Relaxed structures: In0.0625Ga0.9375Sb/In0.375Al0.25Ga0.375Sb on InAs(001)

Each layer is strained to the substrate's lattice, and an alloy is one quasirandom cell.

Bulk In0.375Al0.25Ga0.375Sb, strained in its (001) plane (4 Al, 6 Ga, 6 In and 16 Sb atoms), relaxed in r2SCAN+rVV10:
32
Lattice="8.6069 0 0 0 8.6069 0 0 0 12.9363" pbc="T T T"
Al 4.316 4.328 0.76
In 8.597 4.327 0.762
In 4.312 8.583 0.762
In 8.595 8.581 0.763
Sb 2.248 4.385 2.393
Sb 6.363 4.392 2.419
Sb 2.15 8.525 2.504
Sb 6.454 8.519 2.525
In 2.189 2.187 4.094
In 6.42 2.186 4.1
Al 2.181 6.417 4.088
Ga 6.423 6.42 4.103
Sb 8.6 6.354 5.608
Sb 4.309 6.448 5.713
Sb 0.001 2.255 5.776
Sb 4.306 2.148 5.882
Ga 4.309 4.34 7.327
Ga 8.599 4.35 7.324
Ga 4.311 8.562 7.329
In 8.604 8.565 7.319
Sb 2.152 4.323 8.854
Sb 6.452 4.321 8.873
Sb 2.251 8.596 8.953
Sb 6.362 8.594 8.968
Al 2.183 2.184 10.451
Ga 6.423 2.181 10.453
Al 2.183 6.429 10.455
Ga 6.422 6.428 10.456
Sb 8.597 6.455 11.922
Sb 8.597 2.151 11.958
Sb 4.311 6.362 12.025
Sb 4.313 2.243 12.06

A superlattice of the two layers (6 Al, 29 Ga, 13 In and 48 Sb atoms), relaxed in r2SCAN:
96
Lattice="8.6069 0 0 0 8.6069 0 0 0 37.9489" pbc="T T T"
Ga 4.305 4.347 0.824
Ga 8.605 4.359 0.817
In -0.001 8.56 0.753
Ga 4.305 8.554 0.824
Sb 2.15 4.337 2.349
Sb 6.456 4.333 2.352
Sb 2.221 8.579 2.41
Sb 6.388 8.581 2.412
Ga 2.164 2.168 3.87
Ga 6.444 2.168 3.874
Ga 2.164 6.441 3.93
Ga 6.443 6.441 3.929
Sb 0.001 2.151 5.397
Sb 4.303 2.162 5.415
Sb 0 6.456 5.434
Sb 4.304 6.447 5.453
Ga 0 0.008 6.95
Ga 0 4.296 6.944
Ga 4.304 4.296 6.946
Ga 4.303 0.008 6.953
Sb 2.151 0.003 8.482
Sb 6.456 0.004 8.482
Sb 2.163 4.299 8.46
Sb 6.444 4.299 8.46
Ga 2.168 2.165 9.995
Ga 6.439 2.164 9.995
Ga 2.168 6.441 9.993
Ga 6.439 6.441 9.994
Sb 4.303 2.15 11.544
Sb 0 2.225 11.478
Sb 0.001 6.382 11.486
Sb 4.303 6.457 11.551
In 0.001 0.007 13.127
Ga 4.303 0.006 13.082
Ga 0 4.298 13.076
Ga 4.303 4.298 13.073
Sb 2.156 4.291 14.605
Sb 6.451 4.292 14.603
Sb 2.262 0.013 14.723
Sb 6.346 0.011 14.72
Ga 2.188 2.186 16.212
Ga 6.42 2.185 16.205
Ga 2.187 6.421 16.158
Ga 6.421 6.422 16.158
Sb 0.001 6.449 17.609
Sb 8.604 2.152 17.682
Sb 4.304 6.36 17.716
Sb 4.308 2.244 17.792
Al 4.308 4.34 19.393
In 8.603 4.335 19.394
In 4.306 8.571 19.392
In 8.602 8.569 19.387
Sb 2.248 4.393 21.019
Sb 6.362 4.401 21.033
Sb 2.149 8.518 21.127
Sb 6.456 8.51 21.136
In 2.19 2.187 22.697
In 6.42 2.185 22.695
Al 2.181 6.417 22.705
Ga 6.423 6.42 22.716
Sb 8.6 6.353 24.208
Sb 4.309 6.447 24.313
Sb 0 2.257 24.365
Sb 4.308 2.145 24.472
Ga 4.308 4.335 25.91
Ga 8.6 4.347 25.909
Ga 4.312 8.563 25.913
In 8.606 8.568 25.899
Sb 2.152 4.322 27.43
Sb 6.452 4.32 27.446
Sb 2.25 8.597 27.527
Sb 6.365 8.595 27.538
Al 2.181 2.184 29.015
Ga 6.424 2.181 29.012
Al 2.18 6.431 29.017
Ga 6.423 6.429 29.016
Sb 8.596 2.149 30.51
Sb 8.596 6.454 30.476
Sb 4.313 2.241 30.607
Sb 4.31 6.365 30.572
Al 4.318 4.328 32.225
In 8.596 4.324 32.241
In 4.312 8.585 32.239
In 8.592 8.582 32.243
Sb 2.255 4.385 33.849
Sb 6.356 4.391 33.879
Sb 2.15 8.527 33.971
Sb 6.45 8.521 33.996
In 2.196 2.193 35.546
Al 2.186 6.413 35.533
In 6.411 2.192 35.561
Ga 6.417 6.416 35.554
Sb 8.602 6.34 37.029
Sb 0.004 2.272 37.213
Sb 4.304 6.447 37.156
Sb 4.299 2.149 37.343
